Relaxed structures from a DFT study of H2 adsorbed on Mo(321) precovered with 10.8 O per nm²

They can include metastable forms and reference structures, such as a clean host or a free molecule. Learned potentials proposed many of the starting structures, and made any amorphous part.

A slab (H2Mo66O12), relaxed in rev-vdW-DF2 with the first 30 atoms held:
80
Lattice="9.9571 0 0 -1.9914 11.1768 0 0 0 25" pbc="T T F"
Mo 0 0 6
Mo 7.966 1.863 6
Mo 5.974 3.726 6
Mo 3.983 5.588 6
Mo 1.991 7.451 6
Mo 0 9.314 6
Mo 2.987 0.532 6.841
Mo 0.996 2.395 6.841
Mo 8.961 4.258 6.841
Mo 6.97 6.121 6.841
Mo 4.978 7.983 6.841
Mo 2.987 9.846 6.841
Mo 5.974 1.065 7.683
Mo 3.983 2.927 7.683
Mo 1.991 4.79 7.683
Mo 0 6.653 7.683
Mo 7.966 8.516 7.683
Mo 5.974 10.379 7.683
Mo 8.961 1.597 8.525
Mo 6.97 3.46 8.525
Mo 4.978 5.322 8.525
Mo 2.987 7.185 8.525
Mo 0.996 9.048 8.525
Mo -0.996 10.911 8.525
Mo 3.983 0.266 9.366
Mo 1.991 2.129 9.366
Mo 0 3.992 9.366
Mo 7.966 5.854 9.366
Mo 5.974 7.717 9.366
Mo 3.983 9.58 9.366
Mo 6.989 0.781 10.196
Mo 4.996 2.644 10.213
Mo 3.012 4.509 10.207
Mo 1.013 6.37 10.216
Mo -0.974 8.234 10.21
Mo 6.998 10.097 10.213
Mo 8.01 3.16 11.028
Mo 6.025 5.021 11.045
Mo 4.024 6.868 11.018
Mo 2.031 8.737 11.033
Mo 0.044 10.604 11.047
Mo 0.051 1.301 11.064
Mo 3.008 1.849 11.938
Mo -0.98 5.58 11.933
Mo 6.968 7.411 11.941
Mo 4.998 9.293 11.902
Mo 2.992 11.143 11.907
Mo 1.004 3.693 11.955
Mo 6.087 2.35 12.745
Mo 8.068 0.49 12.76
Mo 4.093 4.228 12.767
Mo 2.099 6.071 12.754
Mo 0.094 7.959 12.773
Mo 8.044 9.76 12.765
Mo 1.013 0.892 13.541
Mo 8.954 2.9 13.518
Mo 7.04 4.675 13.504
Mo 5.006 6.568 13.515
Mo 3.014 8.389 13.453
Mo 1.032 10.3 13.517
Mo 5.753 9.084 14.309
Mo 3.863 10.996 14.288
O 9.122 1.119 14.413
Mo 3.787 1.732 14.438
Mo 1.831 3.594 14.43
Mo -0.164 5.48 14.44
Mo 7.792 7.292 14.457
O 5.767 1.789 14.717
O 3.794 3.729 14.76
O 1.803 5.59 14.758
O -0.196 7.472 14.77
O 7.692 9.277 14.754
O 3.932 9.182 15.106
O 1.928 1.743 15.193
O -0.043 3.646 15.191
O 7.901 5.425 15.18
O 5.908 7.196 15.196
O 1.908 11.052 15.154
H 8.159 0.122 16.666
H 5.765 10.925 17.184

A slab (H2Mo66O12), relaxed in rev-vdW-DF2 with the first 30 atoms held:
80
Lattice="9.9571 0 0 -1.9914 11.1768 0 0 0 25" pbc="T T F"
Mo 0 0 6
Mo 7.966 1.863 6
Mo 5.974 3.726 6
Mo 3.983 5.588 6
Mo 1.991 7.451 6
Mo 0 9.314 6
Mo 2.987 0.532 6.841
Mo 0.996 2.395 6.841
Mo 8.961 4.258 6.841
Mo 6.97 6.121 6.841
Mo 4.978 7.983 6.841
Mo 2.987 9.846 6.841
Mo 5.974 1.065 7.683
Mo 3.983 2.927 7.683
Mo 1.991 4.79 7.683
Mo 0 6.653 7.683
Mo 7.966 8.516 7.683
Mo 5.974 10.379 7.683
Mo 8.961 1.597 8.525
Mo 6.97 3.46 8.525
Mo 4.978 5.322 8.525
Mo 2.987 7.185 8.525
Mo 0.996 9.048 8.525
Mo -0.996 10.911 8.525
Mo 3.983 0.266 9.366
Mo 1.991 2.129 9.366
Mo 0 3.992 9.366
Mo 7.966 5.854 9.366
Mo 5.974 7.717 9.366
Mo 3.983 9.58 9.366
Mo 6.989 0.781 10.196
Mo 4.996 2.644 10.213
Mo 3.012 4.509 10.207
Mo 1.014 6.37 10.216
Mo -0.974 8.234 10.21
Mo 6.998 10.097 10.213
Mo 8.01 3.16 11.028
Mo 6.025 5.021 11.045
Mo 4.024 6.868 11.018
Mo 2.031 8.737 11.033
Mo 0.044 10.604 11.047
Mo 0.051 1.301 11.064
Mo 3.008 1.849 11.938
Mo -0.98 5.58 11.933
Mo 6.968 7.411 11.941
Mo 4.998 9.293 11.902
Mo 2.992 11.144 11.907
Mo 1.004 3.693 11.955
Mo 6.087 2.35 12.745
Mo 8.068 0.49 12.76
Mo 4.093 4.228 12.766
Mo 2.099 6.071 12.754
Mo 0.093 7.959 12.772
Mo 8.044 9.759 12.765
Mo 1.012 0.893 13.541
Mo 8.954 2.9 13.518
Mo 7.04 4.675 13.503
Mo 5.005 6.569 13.515
Mo 3.014 8.389 13.453
Mo 1.032 10.301 13.517
Mo 5.753 9.085 14.309
Mo 3.863 10.997 14.288
O 9.122 1.119 14.413
Mo 3.786 1.733 14.438
Mo 1.831 3.595 14.43
Mo -0.164 5.48 14.44
Mo 7.792 7.292 14.457
O 5.767 1.788 14.717
O 3.794 3.729 14.76
O 1.803 5.59 14.757
O -0.196 7.473 14.77
O 7.692 9.277 14.754
O 3.932 9.182 15.106
O 1.928 1.743 15.193
O -0.043 3.646 15.191
O 7.901 5.425 15.179
O 5.908 7.196 15.196
O 1.908 11.052 15.154
H 8.189 0.068 16.674
H 5.787 10.862 17.18

A slab (H2Mo66O12), relaxed in rev-vdW-DF2 with the first 30 atoms held:
80
Lattice="9.9571 0 0 -1.9914 11.1768 0 0 0 25" pbc="T T F"
Mo 0 0 6
Mo 7.966 1.863 6
Mo 5.974 3.726 6
Mo 3.983 5.588 6
Mo 1.991 7.451 6
Mo 0 9.314 6
Mo 2.987 0.532 6.841
Mo 0.996 2.395 6.841
Mo 8.961 4.258 6.841
Mo 6.97 6.121 6.841
Mo 4.978 7.983 6.841
Mo 2.987 9.846 6.841
Mo 5.974 1.065 7.683
Mo 3.983 2.927 7.683
Mo 1.991 4.79 7.683
Mo 0 6.653 7.683
Mo 7.966 8.516 7.683
Mo 5.974 10.379 7.683
Mo 8.961 1.597 8.525
Mo 6.97 3.46 8.525
Mo 4.978 5.322 8.525
Mo 2.987 7.185 8.525
Mo 0.996 9.048 8.525
Mo -0.996 10.911 8.525
Mo 3.983 0.266 9.366
Mo 1.991 2.129 9.366
Mo 0 3.992 9.366
Mo 7.966 5.854 9.366
Mo 5.974 7.717 9.366
Mo 3.983 9.58 9.366
Mo 6.993 0.786 10.215
Mo 5.01 2.646 10.216
Mo 3.009 4.503 10.19
Mo 1.011 6.372 10.204
Mo -0.976 8.235 10.205
Mo 6.987 10.097 10.216
Mo 4.03 6.882 11.022
Mo 2.037 8.747 11.039
Mo 0.033 10.598 11.015
Mo 0.03 1.301 11.055
Mo 8.014 3.155 11.061
Mo 6.029 5.027 11.065
Mo 3.007 1.841 11.899
Mo 1.021 3.704 11.896
Mo -0.966 5.566 11.943
Mo 4.988 9.297 11.926
Mo 2.977 11.133 11.936
Mo 6.979 7.415 11.957
Mo 2.111 6.081 12.727
Mo 0.106 7.962 12.749
Mo 8.039 0.489 12.768
Mo 6.05 2.303 12.763
Mo 4.104 4.214 12.76
Mo 8.06 9.803 12.756
Mo 1.014 0.946 13.459
Mo 4.975 6.616 13.519
Mo 3.043 8.392 13.491
Mo 1.005 10.292 13.51
Mo 8.952 2.862 13.612
Mo 7.007 4.625 13.56
Mo 3.75 1.63 14.304
Mo 1.877 3.564 14.268
O 5.151 4.838 14.416
Mo -0.162 5.493 14.433
Mo 7.804 7.33 14.435
Mo 5.796 9.172 14.432
Mo 3.784 10.991 14.447
O 1.814 5.547 14.701
O 5.682 1.802 14.754
O -0.192 7.48 14.755
O 7.76 9.322 14.757
O 5.751 11.141 14.766
O 1.937 1.748 15.102
H 7.859 2.522 15.227
O 0.034 3.698 15.206
O 7.927 5.497 15.207
O 5.931 7.351 15.201
O 3.9 9.127 15.176
O 1.905 10.913 15.193
H 8.407 1.93 15.282

A slab (H2Mo66O12), relaxed in rev-vdW-DF2 with the first 30 atoms held:
80
Lattice="9.9571 0 0 -1.9914 11.1768 0 0 0 25" pbc="T T F"
Mo 0 0 6
Mo 7.966 1.863 6
Mo 5.974 3.726 6
Mo 3.983 5.588 6
Mo 1.991 7.451 6
Mo 0 9.314 6
Mo 2.987 0.532 6.841
Mo 0.996 2.395 6.841
Mo 8.961 4.258 6.841
Mo 6.97 6.121 6.841
Mo 4.978 7.983 6.841
Mo 2.987 9.846 6.841
Mo 5.974 1.065 7.683
Mo 3.983 2.927 7.683
Mo 1.991 4.79 7.683
Mo 0 6.653 7.683
Mo 7.966 8.516 7.683
Mo 5.974 10.379 7.683
Mo 8.961 1.597 8.525
Mo 6.97 3.46 8.525
Mo 4.978 5.322 8.525
Mo 2.987 7.185 8.525
Mo 0.996 9.048 8.525
Mo -0.996 10.911 8.525
Mo 3.983 0.266 9.366
Mo 1.991 2.129 9.366
Mo 0 3.992 9.366
Mo 7.966 5.854 9.366
Mo 5.974 7.717 9.366
Mo 3.983 9.58 9.366
Mo 6.983 0.783 10.223
Mo 5.003 2.644 10.207
Mo 3.009 4.501 10.209
Mo 1.008 6.374 10.188
Mo -0.981 8.236 10.213
Mo 6.988 10.1 10.195
Mo 0.026 1.308 11.041
Mo 6.015 5.005 11.037
Mo 2.024 8.752 11.039
Mo 8.007 3.156 11.055
Mo 4.022 6.878 11.052
Mo 0.04 10.626 11.061
Mo 1.038 3.727 11.891
Mo 8.966 5.536 11.916
Mo 6.994 7.432 11.908
Mo 4.981 9.26 11.909
Mo 3.013 11.167 11.93
Mo 2.993 1.807 11.951
Mo 8.081 0.454 12.742
Mo 4.089 4.151 12.748
Mo 0.094 7.905 12.739
Mo 6.09 2.359 12.779
Mo 2.084 6.085 12.753
Mo 8.064 9.807 12.766
Mo 4.966 6.461 13.529
Mo 2.986 8.487 13.54
Mo 0.998 1.061 13.571
Mo 8.976 2.821 13.562
Mo 7.013 4.726 13.557
Mo 1.016 10.226 13.553
Mo 1.802 3.526 14.302
Mo -0.106 5.438 14.323
Mo 7.727 7.234 14.327
Mo 5.84 9.098 14.293
O 3.144 6.681 14.411
O -0.844 10.43 14.416
Mo 3.81 11.012 14.443
Mo 3.821 1.685 14.454
O 3.742 3.673 14.739
O -0.282 7.382 14.721
O 5.79 11.051 14.725
O 5.776 1.833 14.779
H 8.523 1.878 15.227
H 7.921 2.423 15.178
O 0.07 3.703 15.194
O 7.888 5.378 15.213
O 5.943 7.315 15.158
O 3.936 9.201 15.199
O 1.961 11.022 15.22
O 1.993 1.715 15.258

A slab (H2Mo66O12), relaxed in rev-vdW-DF2 with the first 30 atoms held:
80
Lattice="9.9571 0 0 -1.9914 11.1768 0 0 0 25" pbc="T T F"
Mo 0 0 6
Mo 7.966 1.863 6
Mo 5.974 3.726 6
Mo 3.983 5.588 6
Mo 1.991 7.451 6
Mo 0 9.314 6
Mo 2.987 0.532 6.841
Mo 0.996 2.395 6.841
Mo 8.961 4.258 6.841
Mo 6.97 6.121 6.841
Mo 4.978 7.983 6.841
Mo 2.987 9.846 6.841
Mo 5.974 1.065 7.683
Mo 3.983 2.927 7.683
Mo 1.991 4.79 7.683
Mo 0 6.653 7.683
Mo 7.966 8.516 7.683
Mo 5.974 10.379 7.683
Mo 8.961 1.597 8.525
Mo 6.97 3.46 8.525
Mo 4.978 5.322 8.525
Mo 2.987 7.185 8.525
Mo 0.996 9.048 8.525
Mo -0.996 10.911 8.525
Mo 3.983 0.266 9.366
Mo 1.991 2.129 9.366
Mo 0 3.992 9.366
Mo 7.966 5.854 9.366
Mo 5.974 7.717 9.366
Mo 3.983 9.58 9.366
Mo 6.983 0.783 10.196
Mo 4.998 2.646 10.214
Mo 3.007 4.508 10.194
Mo 1.007 6.369 10.216
Mo -0.975 8.235 10.203
Mo 6.989 10.094 10.213
Mo 8.003 3.161 11.046
Mo 4.02 6.88 11.019
Mo 2.029 8.745 11.043
Mo 0.035 10.595 11.036
Mo 0.038 1.296 11.056
Mo 6.022 5.032 11.064
Mo 3.014 1.846 11.91
Mo 1.004 3.681 11.919
Mo -0.962 5.585 11.932
Mo 5.002 9.3 11.906
Mo 2.985 11.131 11.916
Mo 6.974 7.398 11.955
Mo 2.122 6.063 12.742
Mo 8.061 0.491 12.766
Mo 6.071 2.306 12.755
Mo 4.095 4.213 12.767
Mo 0.105 7.947 12.778
Mo 8.054 9.739 12.755
Mo 0.988 0.879 13.529
Mo 8.973 2.909 13.549
Mo 3.026 8.398 13.472
Mo 1.013 10.307 13.549
Mo 7.002 4.639 13.557
Mo 4.993 6.641 13.563
Mo 3.753 1.635 14.322
Mo 1.882 3.539 14.302
Mo 5.766 9.098 14.332
Mo 3.856 10.982 14.322
O 9.122 1.102 14.419
O 5.141 4.833 14.417
Mo -0.155 5.446 14.452
Mo 7.817 7.279 14.459
O 5.702 1.76 14.728
O 1.822 5.515 14.726
O 7.714 9.262 14.749
O -0.175 7.446 14.771
O 3.948 9.175 15.136
O 1.97 1.746 15.151
O -0.024 3.631 15.2
O 7.951 5.44 15.224
O 1.912 10.934 15.197
O 5.976 7.285 15.258
H 6.28 11.072 16.663
H 5.895 10.633 17.143

A slab (H2Mo66O12), relaxed in rev-vdW-DF2 with the first 30 atoms held:
80
Lattice="9.9571 0 0 -1.9914 11.1768 0 0 0 25" pbc="T T F"
Mo 0 0 6
Mo 7.966 1.863 6
Mo 5.974 3.726 6
Mo 3.983 5.588 6
Mo 1.991 7.451 6
Mo 0 9.314 6
Mo 2.987 0.532 6.841
Mo 0.996 2.395 6.841
Mo 8.961 4.258 6.841
Mo 6.97 6.121 6.841
Mo 4.978 7.983 6.841
Mo 2.987 9.846 6.841
Mo 5.974 1.065 7.683
Mo 3.983 2.927 7.683
Mo 1.991 4.79 7.683
Mo 0 6.653 7.683
Mo 7.966 8.516 7.683
Mo 5.974 10.379 7.683
Mo 8.961 1.597 8.525
Mo 6.97 3.46 8.525
Mo 4.978 5.322 8.525
Mo 2.987 7.185 8.525
Mo 0.996 9.048 8.525
Mo -0.996 10.911 8.525
Mo 3.983 0.266 9.366
Mo 1.991 2.129 9.366
Mo 0 3.992 9.366
Mo 7.966 5.854 9.366
Mo 5.974 7.717 9.366
Mo 3.983 9.58 9.366
Mo 6.983 0.783 10.196
Mo 4.998 2.646 10.214
Mo 3.007 4.508 10.194
Mo 1.007 6.369 10.216
Mo -0.975 8.235 10.203
Mo 6.989 10.094 10.213
Mo 8.003 3.162 11.046
Mo 4.02 6.88 11.019
Mo 2.029 8.745 11.043
Mo 0.035 10.595 11.036
Mo 0.038 1.296 11.056
Mo 6.022 5.032 11.064
Mo 3.014 1.846 11.909
Mo 1.005 3.681 11.919
Mo -0.962 5.585 11.932
Mo 5.002 9.3 11.906
Mo 2.985 11.131 11.917
Mo 6.974 7.398 11.955
Mo 2.122 6.063 12.742
Mo 8.061 0.491 12.766
Mo 6.071 2.306 12.755
Mo 4.095 4.213 12.767
Mo 0.106 7.947 12.778
Mo 8.054 9.739 12.755
Mo 0.988 0.879 13.529
Mo 8.973 2.909 13.548
Mo 3.026 8.398 13.473
Mo 1.013 10.307 13.549
Mo 7.002 4.639 13.557
Mo 4.993 6.641 13.563
Mo 3.753 1.635 14.322
Mo 1.882 3.539 14.302
Mo 5.767 9.098 14.332
Mo 3.857 10.982 14.322
O 9.122 1.102 14.418
O 5.141 4.833 14.417
Mo -0.155 5.446 14.452
Mo 7.817 7.28 14.459
O 5.702 1.761 14.728
O 1.822 5.515 14.726
O 7.714 9.262 14.75
O -0.175 7.446 14.771
O 3.949 9.176 15.136
O 1.971 1.746 15.151
O -0.024 3.631 15.2
O 7.951 5.44 15.224
O 1.912 10.934 15.197
O 5.976 7.286 15.258
H 6.288 11.154 16.636
H 5.905 10.733 17.133

A slab (H2Mo66O12), relaxed in rev-vdW-DF2 with the first 30 atoms held:
80
Lattice="9.9571 0 0 -1.9914 11.1768 0 0 0 25" pbc="T T F"
Mo 0 0 6
Mo 7.966 1.863 6
Mo 5.974 3.726 6
Mo 3.983 5.588 6
Mo 1.991 7.451 6
Mo 0 9.314 6
Mo 2.987 0.532 6.841
Mo 0.996 2.395 6.841
Mo 8.961 4.258 6.841
Mo 6.97 6.121 6.841
Mo 4.978 7.983 6.841
Mo 2.987 9.846 6.841
Mo 5.974 1.065 7.683
Mo 3.983 2.927 7.683
Mo 1.991 4.79 7.683
Mo 0 6.653 7.683
Mo 7.966 8.516 7.683
Mo 5.974 10.379 7.683
Mo 8.961 1.597 8.525
Mo 6.97 3.46 8.525
Mo 4.978 5.322 8.525
Mo 2.987 7.185 8.525
Mo 0.996 9.048 8.525
Mo -0.996 10.911 8.525
Mo 3.983 0.266 9.366
Mo 1.991 2.129 9.366
Mo 0 3.992 9.366
Mo 7.966 5.854 9.366
Mo 5.974 7.717 9.366
Mo 3.983 9.58 9.366
Mo 6.992 0.783 10.21
Mo 5.007 2.646 10.213
Mo 3.007 4.507 10.195
Mo 1.014 6.37 10.213
Mo -0.971 8.234 10.207
Mo 6.987 10.096 10.216
Mo 0.04 1.286 11.033
Mo 8.011 3.152 11.047
Mo 4.027 6.886 11.028
Mo 2.042 8.746 11.044
Mo 0.04 10.593 11.018
Mo 6.025 5.027 11.064
Mo 3.007 1.842 11.902
Mo 1.001 3.691 11.906
Mo -0.974 5.574 11.937
Mo 4.993 9.305 11.933
Mo 2.985 11.136 11.94
Mo 6.978 7.418 11.955
Mo 2.104 6.076 12.744
Mo 8.059 0.509 12.773
Mo 6.052 2.309 12.765
Mo 4.085 4.217 12.759
Mo 0.11 7.954 12.765
Mo 8.071 9.796 12.753
Mo 1.021 0.938 13.453
Mo 8.998 2.851 13.518
Mo 6.988 4.619 13.54
Mo 4.97 6.626 13.519
Mo 3.057 8.4 13.504
Mo 1.023 10.292 13.513
Mo 3.759 1.634 14.308
Mo 1.877 3.547 14.288
O 5.141 4.844 14.411
Mo -0.195 5.463 14.436
Mo 7.805 7.322 14.43
Mo 5.809 9.205 14.438
Mo 3.806 11.018 14.455
O 1.786 5.517 14.715
O 7.768 0.019 14.768
O 5.696 1.827 14.75
O -0.19 7.457 14.76
O 7.776 9.318 14.757
O 1.938 1.731 15.106
O -0.073 3.608 15.148
O 7.904 5.47 15.192
O 5.931 7.371 15.192
O 3.918 9.151 15.18
O 1.922 10.922 15.194
H 7.959 1.843 16.767
H 7.686 2.536 16.865
